Relaxed point defects in ZrW2O8 (P213)

Each is one defect in a periodic cell, named by the atoms that it adds and removes. Nearby atoms may have rearranged, and its site needn't be the most stable one. Unless it was free, the lattice is the bulk crystal's, which may come from another functional.

Sn in place of one Zr atom (O64SnW16Zr7, charge +2), relaxed in r2SCAN:
88
Lattice="9.2094 9.2094 0 9.2094 0 -9.2094 0 9.2094 -9.2094" pbc="T T T"
O 16.636 16.707 -18.005
O 14.08 15.454 -16.709
O 11.921 13.421 -16.504
Zr 15.929 16.111 -16.113
Sn 11.32 11.54 -16.025
O 15.452 18.076 -15.585
O 13.228 10.866 -15.476
O 10.753 9.572 -15.443
O 8.705 7.533 -15.34
W 10.381 7.908 -15.011
O 15.547 15.561 -14.191
O 10.897 12.036 -14.098
O 13.598 13.668 -13.94
O 15.521 11.01 -13.552
O 6.448 10.84 -13.396
O 10.744 7.603 -13.33
W 14.578 14.655 -12.935
W 10.503 12.419 -12.381
O 10.817 4.953 -12.086
O 8.787 12.013 -12.055
O 18.045 11.987 -12.123
O 13.304 15.624 -12.068
O 15.469 13.409 -11.957
O 10.786 14.159 -12.038
O 6.683 6.85 -11.54
Zr 16.071 11.484 -11.54
Zr 11.399 16.115 -11.525
Zr 6.797 11.522 -11.405
Zr 11.385 6.837 -11.34
O 11.497 11.461 -11.324
O 11.914 8.78 -11.036
O 16.626 9.501 -10.991
O 7.498 9.557 -11.003
O 14.155 10.953 -11.015
O 2.735 8.783 -10.871
O 9.435 16.625 -10.932
O 9.425 7.341 -10.848
O 4.955 10.931 -10.704
W 7.723 7.836 -10.556
W 12.955 9.952 -10.097
W 3.58 10.049 -9.877
O 7.337 2.842 -9.609
O 12.085 15.336 -9.593
O 11.932 6.213 -9.469
O 7.386 12.155 -9.53
O 9.24 14.172 -9.377
O 13.987 8.859 -9.264
O 9.439 4.549 -9.238
O 7.331 7.589 -8.827
O 4.426 9.02 -8.795
O 12.129 10.793 -8.721
O 2.487 10.939 -8.709
W 8.296 3.671 -8.306
W 8.413 13.078 -8.343
W 3.354 5.806 -7.938
W 12.333 5.89 -7.745
O 4.994 6.335 -7.647
O 9.843 12.242 -7.597
O 12.442 13.309 -7.584
O 7.445 5.021 -7.429
O 9.401 2.633 -7.278
O 7.531 14.248 -7.261
O 4.917 11.644 -7.189
O 6.804 2.428 -6.949
Zr 6.928 6.924 -6.872
Zr 11.548 11.435 -6.866
O 2.205 6.749 -6.811
O 11.426 6.987 -6.764
O 7.496 11.455 -6.848
O 10.818 9.597 -6.491
O 6.319 8.918 -6.421
O 8.819 7.293 -6.299
W 6.144 10.672 -6.092
O 13.399 10.913 -6.052
W 5.936 1.362 -5.885
W 9.998 8.369 -5.438
O 6.311 6.391 -4.99
O 10.951 12.085 -4.938
O 4.309 4.586 -4.815
O 8.962 9.345 -4.486
O 11.03 7.564 -4.184
W 5.317 5.49 -3.754
W 1.339 3.203 -3.217
O 4.044 6.47 -2.892
O 6.122 4.157 -2.807
O 6.688 6.767 -2.308
O 2.362 2.241 -2.185
W 7.721 7.792 -1.345

Sn in place of one Zr atom (O64SnW16Zr7, charge +4, atomic moments summing to 1.7 μB), loosely relaxed in r2SCAN:
88
Lattice="9.2094 9.2094 0 9.2094 0 -9.2094 0 9.2094 -9.2094" pbc="T T T"
O 16.623 16.798 -17.964
O 12.568 13.767 -16.456
Sn 11.702 11.992 -16.283
O 10.352 10.324 -16.246
Zr 15.922 15.971 -16.145
O 11.047 9.228 -15.924
O 13.312 11.065 -15.49
O 15.554 18.023 -15.449
O 8.613 6.835 -15.292
W 9.968 7.882 -14.771
O 10.919 12.316 -14.431
O 15.099 15.273 -14.391
O 9.12 9.255 -14.184
O 6.351 10.925 -13.554
O 15.532 11.022 -13.574
O 13.253 13.451 -13.389
O 10.816 7.288 -13.329
W 14.451 14.575 -12.844
W 10.771 12.574 -12.644
O 9.115 12.048 -12.272
O 10.865 14.255 -12.089
O 15.562 13.407 -11.967
O 11 4.858 -11.854
O 13.36 15.698 -11.941
O 6.806 6.823 -11.775
Zr 16.29 11.524 -11.728
Zr 7.087 11.521 -11.582
O 11.829 11.52 -11.641
Zr 11.524 6.839 -11.436
Zr 11.448 16.273 -11.427
O 7.648 9.52 -11.236
O 12.055 8.839 -11.03
O 5.194 11.021 -10.961
O 9.495 7.279 -10.883
O 16.691 9.655 -10.901
O 14.314 11.211 -10.871
O 2.968 8.849 -10.758
O 9.505 16.762 -10.774
W 7.791 7.804 -10.719
W 12.785 10.301 -10.287
W 3.856 10.255 -9.996
O 7.765 3.132 -9.772
O 7.654 11.997 -9.712
O 11.956 15.454 -9.52
O 11.765 6.364 -9.432
O 14.133 9.516 -9.373
O 9.301 14.127 -9.192
O 7.273 7.601 -8.996
O 2.9 11.428 -8.95
O 11.821 10.887 -8.9
O 4.752 9.447 -8.776
W 8.321 12.997 -8.364
W 8.113 3.539 -8.109
O 9.86 3.56 -7.812
W 3.189 5.918 -7.844
W 12.386 6.271 -7.761
O 7.455 5.109 -7.709
O 14.004 7.012 -7.711
O 4.866 6.425 -7.556
O 7.096 14.118 -7.587
O 12.264 13.378 -7.547
O 9.574 12.135 -7.355
O 7.224 2.292 -7.063
O 6.874 11.529 -7.119
Zr 6.82 7.084 -6.997
Zr 11.456 11.529 -6.912
O 2.078 6.823 -6.774
O 11.315 7.107 -6.686
O 8.707 7.467 -6.369
O 13.548 10.89 -6.417
O 6.125 8.888 -6.325
O 10.847 9.702 -6.328
W 5.842 10.635 -6.057
W 6.013 1.308 -6.011
W 9.912 8.444 -5.397
O 6.409 6.315 -5.107
O 1.947 3.081 -5.012
O 4.522 4.423 -4.704
O 8.849 9.424 -4.472
O 10.884 7.641 -4.089
W 5.513 5.464 -3.77
W 1.534 3.206 -3.274
O 9.006 11.994 -3.043
O 6.507 4.22 -2.872
O 4.202 6.393 -2.856
O 2.541 2.109 -2.382
O 6.815 6.906 -2.328
W 7.776 7.917 -1.285

Sn in place of one Zr atom (O64SnW16Zr7, charge -2), loosely relaxed in r2SCAN:
88
Lattice="9.2094 9.2094 0 9.2094 0 -9.2094 0 9.2094 -9.2094" pbc="T T T"
O 16.664 16.744 -18.109
O 14.216 15.746 -16.835
Zr 16.136 16.136 -16.163
Sn 11.587 11.627 -15.983
O 11.096 9.409 -15.852
O 8.832 7.381 -15.662
O 15.513 18.088 -15.587
W 10.102 8.382 -14.803
O 15.617 15.564 -14.252
O 13.587 13.746 -14.026
O 9.109 9.479 -13.918
O 11.042 7.535 -13.479
O 15.577 10.875 -13.466
O 6.486 10.921 -13.435
O 11.129 11.707 -13.449
W 14.596 14.701 -13.019
O 18.04 12.101 -12.201
O 15.471 13.438 -12.053
O 13.377 15.701 -12.114
O 10.886 5.015 -12.03
W 10.576 12.396 -11.964
O 10.891 14.187 -11.997
O 8.814 11.995 -11.834
O 6.762 6.82 -11.627
Zr 11.466 7.007 -11.583
Zr 16.09 11.533 -11.565
Zr 6.848 11.513 -11.451
Zr 11.456 16.111 -11.48
O 11.982 8.993 -11.228
O 9.487 7.448 -10.984
O 2.755 8.81 -10.972
O 7.448 9.532 -10.979
O 16.693 9.587 -11.019
O 14.15 11.132 -10.982
O 4.943 11.035 -10.945
O 9.481 16.665 -10.948
O 11.507 11.623 -10.684
W 7.775 7.814 -10.619
W 13.02 10 -10.13
W 3.672 10.082 -10.025
O 7.337 2.834 -9.656
O 11.955 6.711 -9.597
O 14.154 8.818 -9.586
O 9.137 13.978 -9.58
O 7.257 12.011 -9.478
O 12.015 15.431 -9.548
O 9.405 4.628 -9.336
O 4.64 9.094 -8.996
O 7.429 7.469 -8.898
O 2.679 11.052 -8.92
O 12.32 10.505 -8.518
W 8.33 3.681 -8.371
W 8.37 12.964 -8.411
W 3.287 5.862 -7.857
W 12.445 6.299 -7.911
O 9.864 12.123 -7.775
O 12.087 4.617 -7.699
O 4.963 6.415 -7.551
O 12.406 13.306 -7.544
O 9.389 2.619 -7.432
O 7.462 4.964 -7.389
O 7.527 14.206 -7.388
O 6.706 2.431 -7.028
Zr 6.926 6.855 -6.93
Zr 11.572 11.472 -6.887
O 2.199 6.681 -6.782
O 11.514 7.267 -6.771
O 7.526 11.556 -6.842
O 4.751 11.059 -6.643
O 8.878 7.216 -6.38
O 6.52 8.826 -6.442
O 10.682 9.74 -6.308
W 6.307 10.574 -6.04
O 13.379 10.85 -5.964
W 5.938 1.36 -5.899
W 9.977 8.307 -5.436
O 6.389 6.32 -5.014
O 10.903 12.309 -5.049
O 4.423 4.457 -4.703
O 8.826 9.125 -4.442
O 11 7.511 -4.174
W 5.426 5.468 -3.733
W 1.341 3.316 -3.302
O 4.173 6.458 -2.869
O 6.306 4.226 -2.74
O 2.354 2.235 -2.4
O 6.764 6.843 -2.417
W 7.77 7.862 -1.419

Sn in place of one Zr atom (O64SnW16Zr7, charge -1, atomic moments summing to 0.9 μB), loosely relaxed in r2SCAN:
88
Lattice="9.2094 9.2094 0 9.2094 0 -9.2094 0 9.2094 -9.2094" pbc="T T T"
O 16.63 16.723 -18.092
O 12.201 13.538 -16.694
O 14.154 15.68 -16.734
Sn 11.529 11.527 -16.098
Zr 16.102 16.152 -16.127
O 11.068 9.477 -15.738
O 8.789 7.429 -15.564
O 15.503 18.112 -15.613
O 13.544 10.94 -15.446
W 10.089 8.38 -14.705
O 15.619 15.581 -14.209
O 10.951 12.186 -14.079
O 13.673 13.675 -13.96
O 9.147 9.486 -13.776
O 6.385 10.92 -13.488
O 15.675 10.89 -13.475
O 10.999 7.488 -13.396
W 14.662 14.665 -12.965
W 10.579 12.433 -12.367
O 8.854 12.026 -12.064
O 18.108 12.016 -12.132
O 10.92 4.928 -12.035
O 15.575 13.415 -12.012
O 13.414 15.616 -12.049
O 10.889 14.152 -11.945
O 6.818 6.82 -11.592
Zr 11.492 6.89 -11.513
Zr 6.904 11.494 -11.526
Zr 16.15 11.5 -11.528
Zr 11.499 16.099 -11.473
O 11.608 11.403 -11.397
O 12.099 8.804 -11.079
O 2.857 8.783 -10.981
O 7.542 9.542 -11.012
O 16.722 9.537 -10.997
O 14.228 11.043 -10.971
O 9.541 7.404 -10.876
O 5.019 11 -10.931
O 9.535 16.63 -10.904
W 7.824 7.826 -10.589
W 12.973 10.056 -10.101
W 3.722 10.08 -10.033
O 7.435 2.858 -9.635
O 12.026 6.365 -9.56
O 7.347 12.096 -9.613
O 12.015 15.496 -9.514
O 9.498 4.638 -9.271
O 9.295 13.984 -9.348
O 13.981 9.061 -9.122
O 7.408 7.543 -8.872
O 4.663 9.136 -8.94
O 2.692 11.054 -8.93
O 11.996 10.891 -8.813
W 8.317 12.973 -8.357
W 8.388 3.71 -8.333
W 3.222 5.932 -7.809
W 12.436 6.046 -7.838
O 4.932 6.376 -7.497
O 9.604 11.999 -7.519
O 12.187 13.397 -7.481
O 9.477 2.663 -7.357
O 7.499 5.019 -7.42
O 7.442 14.227 -7.371
O 6.838 2.448 -7.036
O 7.018 11.607 -7.012
Zr 6.892 6.899 -6.923
Zr 11.491 11.486 -6.924
O 2.177 6.841 -6.76
O 11.406 7.004 -6.798
O 6.363 8.852 -6.389
O 10.893 9.598 -6.422
O 8.804 7.336 -6.315
O 13.401 10.93 -6.228
W 5.937 1.397 -5.987
W 6.047 10.575 -5.986
W 10.059 8.311 -5.442
O 6.415 6.324 -5.011
O 10.937 12.18 -5.013
O 4.446 4.444 -4.753
O 9.067 9.292 -4.434
O 11.046 7.443 -4.185
W 5.441 5.44 -3.763
W 1.397 3.218 -3.27
O 4.196 6.417 -2.878
O 6.329 4.198 -2.786
O 2.439 2.17 -2.358
O 6.808 6.813 -2.398
W 7.815 7.817 -1.392

Sn in place of one Zr atom (O64SnW16Zr7, charge +1, atomic moments summing to 0.9 μB), loosely relaxed in r2SCAN:
88
Lattice="9.2094 9.2094 0 9.2094 0 -9.2094 0 9.2094 -9.2094" pbc="T T T"
O 16.606 16.702 -18.031
O 14.085 15.458 -16.696
O 11.93 13.4 -16.525
Zr 15.979 16.111 -16.108
Sn 11.303 11.516 -16.015
O 15.448 18.077 -15.595
O 8.712 7.502 -15.469
O 13.239 10.869 -15.47
O 10.636 9.693 -15.29
W 10.383 7.936 -14.995
O 15.553 15.568 -14.184
O 10.896 12.135 -14.103
O 13.605 13.668 -13.941
O 15.524 11.011 -13.547
O 6.445 10.833 -13.404
O 10.862 7.551 -13.324
W 14.582 14.66 -12.937
W 10.5 12.434 -12.379
O 10.828 4.935 -12.062
O 8.79 11.997 -12.056
O 18.045 11.985 -12.113
O 13.312 15.626 -12.066
O 15.479 13.414 -11.961
O 10.771 14.17 -12.014
O 6.701 6.832 -11.535
Zr 16.069 11.488 -11.543
Zr 11.401 16.116 -11.509
Zr 11.41 6.841 -11.376
Zr 6.806 11.495 -11.408
O 11.511 11.461 -11.347
O 11.928 8.783 -11.021
O 7.521 9.536 -11.017
O 16.618 9.509 -10.997
O 14.151 10.975 -11.023
O 2.74 8.795 -10.894
O 9.441 16.641 -10.922
O 9.444 7.328 -10.837
O 4.956 10.92 -10.722
W 7.742 7.819 -10.551
W 12.958 9.969 -10.096
W 3.58 10.044 -9.883
O 7.32 2.844 -9.613
O 12.011 15.36 -9.594
O 11.957 6.209 -9.478
O 7.355 12.086 -9.518
O 9.169 14.132 -9.421
O 9.418 4.567 -9.272
O 14.004 8.895 -9.255
O 7.334 7.589 -8.825
O 4.437 9.008 -8.815
O 12.118 10.807 -8.73
O 2.483 10.924 -8.714
W 8.376 13.045 -8.353
W 8.289 3.687 -8.325
W 3.323 5.846 -7.925
W 12.345 5.879 -7.752
O 4.985 6.349 -7.568
O 9.818 12.225 -7.615
O 12.4 13.324 -7.534
O 7.443 5.028 -7.435
O 9.393 2.666 -7.297
O 7.49 14.21 -7.274
O 4.918 11.639 -7.198
O 6.794 2.431 -6.96
Zr 6.894 6.919 -6.87
Zr 11.555 11.485 -6.875
O 2.215 6.793 -6.828
O 11.419 6.972 -6.778
O 7.489 11.431 -6.848
O 10.831 9.615 -6.482
O 6.298 8.912 -6.403
O 8.804 7.33 -6.317
W 6.13 10.664 -6.086
O 13.393 10.902 -6.056
W 5.931 1.36 -5.896
W 10.003 8.379 -5.447
O 6.349 6.356 -4.972
O 10.94 12.097 -4.939
O 4.355 4.525 -4.769
O 8.973 9.356 -4.482
O 11.021 7.554 -4.188
W 5.355 5.463 -3.733
W 1.341 3.196 -3.214
O 4.085 6.437 -2.865
O 6.173 4.148 -2.77
O 6.707 6.765 -2.328
O 2.37 2.228 -2.192
W 7.722 7.798 -1.356

Sn in place of one Zr atom (O64SnW16Zr7, charge +3, atomic moments summing to 0.8 μB), loosely relaxed in r2SCAN:
88
Lattice="9.2094 9.2094 0 9.2094 0 -9.2094 0 9.2094 -9.2094" pbc="T T T"
O 16.684 16.8 -17.957
O 12.545 13.711 -16.479
O 10.234 10.365 -16.257
Sn 11.669 11.954 -16.271
O 10.934 9.225 -16.052
Zr 15.961 15.994 -16.139
O 13.285 11.016 -15.498
O 15.542 18.022 -15.466
O 8.659 6.824 -15.267
W 9.968 7.929 -14.777
O 10.899 12.28 -14.433
O 15.191 15.375 -14.349
O 9.076 9.288 -14.221
O 15.541 11.012 -13.588
O 6.319 10.887 -13.524
O 13.379 13.474 -13.501
O 10.825 7.404 -13.316
W 14.51 14.599 -12.852
W 10.684 12.525 -12.632
O 8.984 12.055 -12.292
O 18.171 12.011 -12.225
O 10.885 14.218 -12.076
O 15.637 13.462 -11.973
O 10.952 4.925 -11.943
O 13.384 15.669 -11.92
O 6.843 6.877 -11.735
O 11.688 11.472 -11.676
Zr 16.197 11.524 -11.704
Zr 7.041 11.532 -11.574
Zr 11.454 16.203 -11.455
Zr 11.547 6.913 -11.441
O 7.661 9.562 -11.186
O 12.2 8.817 -11.019
O 5.144 10.993 -10.956
O 14.305 11.175 -10.967
O 16.716 9.643 -10.89
O 9.537 7.344 -10.845
O 2.913 8.848 -10.841
O 9.508 16.72 -10.827
W 7.827 7.849 -10.677
W 13.019 10.188 -10.123
W 3.787 10.226 -10.023
O 7.709 3.113 -9.734
O 7.574 12.04 -9.702
O 11.808 6.298 -9.474
O 11.962 15.508 -9.491
O 9.309 14.113 -9.196
O 14.044 9.322 -9.051
O 7.307 7.635 -8.958
O 11.961 11.04 -8.905
O 2.831 11.374 -8.937
O 4.663 9.372 -8.817
W 8.318 12.994 -8.362
W 8.087 3.536 -8.082
O 9.835 3.582 -7.818
W 3.211 5.963 -7.818
W 12.412 6.212 -7.797
O 7.441 5.12 -7.715
O 14.061 6.87 -7.72
O 4.909 6.421 -7.544
O 12.23 13.438 -7.492
O 7.149 14.126 -7.526
O 9.554 12.072 -7.394
O 6.835 11.555 -7.129
O 7.191 2.316 -7.008
Zr 6.849 7.099 -6.977
Zr 11.464 11.53 -6.962
O 2.143 6.886 -6.727
O 11.357 7.088 -6.735
O 8.75 7.45 -6.378
O 10.889 9.678 -6.381
O 13.528 10.898 -6.373
O 6.144 8.902 -6.348
W 5.828 10.642 -6.062
W 5.989 1.301 -5.99
W 9.971 8.431 -5.425
O 6.462 6.34 -5.089
O 11.104 12.261 -5.025
O 4.552 4.451 -4.796
O 8.922 9.412 -4.487
O 10.944 7.605 -4.131
W 5.505 5.473 -3.8
W 1.476 3.242 -3.289
O 6.436 4.225 -2.857
O 4.195 6.402 -2.92
O 2.5 2.183 -2.36
O 6.791 6.909 -2.308
W 7.794 7.906 -1.29

Sn in place of one Zr atom (O128SnW32Zr15), relaxed in r2SCAN:
176
Lattice="9.2094 -9.2094 -9.2094 9.2094 9.2094 -9.2094 9.2094 -9.2094 9.2094" pbc="T T T"
O 20.629 -2.231 -16.013
O 18.014 -1.762 -15.555
O 15.632 -2.868 -14.221
O 15.596 1.692 -13.484
W 14.661 -3.76 -12.969
O 13.406 -2.797 -12.075
O 15.549 -5.017 -12.002
O 20.101 -4.274 -12.035
O 16.019 -2.393 -11.603
Zr 11.498 -2.326 -11.486
Zr 20.696 -2.315 -11.509
Zr 11.5 6.902 -11.49
O 11.605 2.212 -11.421
O 12.078 -0.414 -11.018
O 16.734 0.331 -11.01
O 14.217 -7.407 -10.912
O 23.433 -7.392 -10.938
O 18.742 -1.791 -10.907
O 14.23 1.811 -10.95
W 17.025 -1.389 -10.598
W 12.974 0.845 -10.058
W 12.937 -8.335 -10.01
O 16.596 -6.352 -9.614
O 12.035 -2.943 -9.531
O 21.225 -2.908 -9.546
O 12.022 6.291 -9.537
O 18.55 -4.466 -9.351
O 9.453 -4.518 -9.304
O 13.966 -0.149 -9.066
O 13.903 -9.303 -8.972
O 16.625 -1.692 -8.878
O 21.204 -7.473 -8.802
O 11.942 -7.397 -8.812
O 12.006 1.735 -8.804
W 17.557 -5.456 -8.359
W 8.363 3.755 -8.364
W 8.412 -5.482 -8.337
W 12.423 -3.274 -7.812
W 21.632 -3.217 -7.828
W 12.424 5.984 -7.817
O 18.806 -6.427 -7.463
O 14.135 -2.839 -7.511
O 9.619 2.785 -7.475
O 9.606 -6.478 -7.398
O 12.142 -5.001 -7.41
O 21.322 -4.935 -7.427
O 7.512 -4.2 -7.409
O 16.669 -4.202 -7.389
O 12.126 4.261 -7.421
O 7.482 5.015 -7.392
O 16.156 -6.817 -7.001
O 7.001 2.39 -6.994
Zr 16.093 -11.487 -6.92
Zr 25.321 -11.49 -6.919
Sn 11.528 -6.893 -6.892
Zr 20.726 -6.891 -6.892
Zr 16.094 -2.286 -6.922
Zr 11.528 2.308 -6.892
O 20.635 -11.42 -6.808
O 11.419 -2.263 -6.815
O 11.022 -8.811 -6.475
O 15.474 -9.532 -6.383
O 24.705 -9.539 -6.395
O 20.151 -8.802 -6.413
O 8.806 -1.822 -6.351
O 15.505 -0.329 -6.393
O 10.959 0.387 -6.428
O 18.006 -11.017 -6.341
O 13.419 -7.41 -6.274
O 22.678 -7.421 -6.293
O 18.009 -1.814 -6.345
O 13.486 1.789 -6.294
W 15.146 -7.813 -5.995
W 24.4 -7.819 -5.995
W 15.206 1.391 -5.988
W 10.082 -10.008 -5.481
W 10.061 -0.86 -5.457
W 19.263 -10.057 -5.445
O 15.621 -12.075 -5.012
O 11.01 -6.273 -5.004
O 6.418 -2.871 -5.019
O 15.627 -2.86 -5.01
O 20.206 -6.292 -4.935
O 10.993 2.903 -4.937
O 22.873 -4.748 -4.753
O 13.67 -4.744 -4.748
O 13.664 4.456 -4.748
O 18.268 -9.065 -4.454
O 9.112 -8.97 -4.516
O 9.068 0.136 -4.469
O 15.582 -7.513 -4.283
O 6.382 1.681 -4.273
O 15.605 1.695 -4.267
O 11.007 -10.91 -4.198
O 20.228 -10.948 -4.188
O 11.029 -1.749 -4.201
W 14.656 -12.968 -3.758
W 5.449 -3.758 -3.761
W 14.663 -3.753 -3.755
W 10.605 -5.996 -3.276
W 19.81 -5.988 -3.214
W 10.589 3.213 -3.218
O 13.398 -12.001 -2.871
O 8.886 -6.383 -2.948
O 18.089 -6.392 -2.916
O 4.197 -2.788 -2.868
O 13.407 -2.792 -2.86
O 8.869 2.808 -2.912
O 15.551 -14.219 -2.788
O 20.112 -13.484 -2.823
O 6.345 -5.011 -2.798
O 15.559 -5.01 -2.794
O 10.907 -4.285 -2.837
O 20.114 -4.267 -2.814
O 16.015 -11.598 -2.396
O 6.813 -2.395 -2.395
O 16.022 -2.391 -2.391
O 11.599 -7.004 -2.266
Zr 6.932 -6.92 -2.327
Zr 16.132 -6.922 -2.325
Zr 11.495 -2.325 -2.286
Zr 6.907 2.279 -2.315
O 2.398 2.207 -2.232
O 11.597 2.212 -2.211
O 12.068 -9.614 -1.824
O 16.726 -8.876 -1.794
O 14.216 -7.389 -1.751
O 2.866 -0.405 -1.764
O 12.075 -0.411 -1.815
O 7.514 0.326 -1.791
O 16.728 0.333 -1.789
O 18.746 -11.012 -1.688
O 9.539 -1.794 -1.696
O 18.749 -1.789 -1.693
W 17.027 -10.597 -1.393
W 7.819 -1.392 -1.39
W 17.031 -1.386 -1.388
W 12.962 -8.358 -0.862
W 12.964 0.846 -0.847
O 16.657 -15.554 -0.406
O 7.402 -6.342 -0.414
O 16.604 -6.345 -0.41
O 12.024 -2.912 -0.327
O 9.351 -4.45 -0.15
O 18.565 -4.465 -0.149
O 13.951 -9.35 0.133
O 13.953 -0.147 0.147
O 16.628 -10.904 0.325
O 7.409 -1.684 0.33
O 16.63 -1.69 0.332
O 11.991 -7.459 0.385
W 8.361 -5.444 0.844
W 12.431 -3.212 1.393
O 14.147 -12.036 1.682
O 9.618 -6.413 1.73
O 4.935 -2.822 1.692
O 14.153 -2.814 1.694
O 12.127 -4.934 1.787
O 7.469 -4.189 1.811
O 16.186 -16.018 2.209
O 7.002 -6.813 2.215
Zr 16.105 -11.511 2.279
Zr 11.528 -6.891 2.306
O 11.426 -11.419 2.394
O 15.509 -9.549 2.807
O 10.946 -8.801 2.784
O 13.484 -7.425 2.9
W 15.202 -7.83 3.213
W 10.056 -10.055 3.754
O 10.998 -6.292 4.258
O 13.67 -4.752 4.455
O 9.061 -9.061 4.742
O 11.025 -10.936 5.016
W 10.599 -5.994 5.981
O 8.879 -6.393 6.285
Zr 6.929 -6.918 6.902
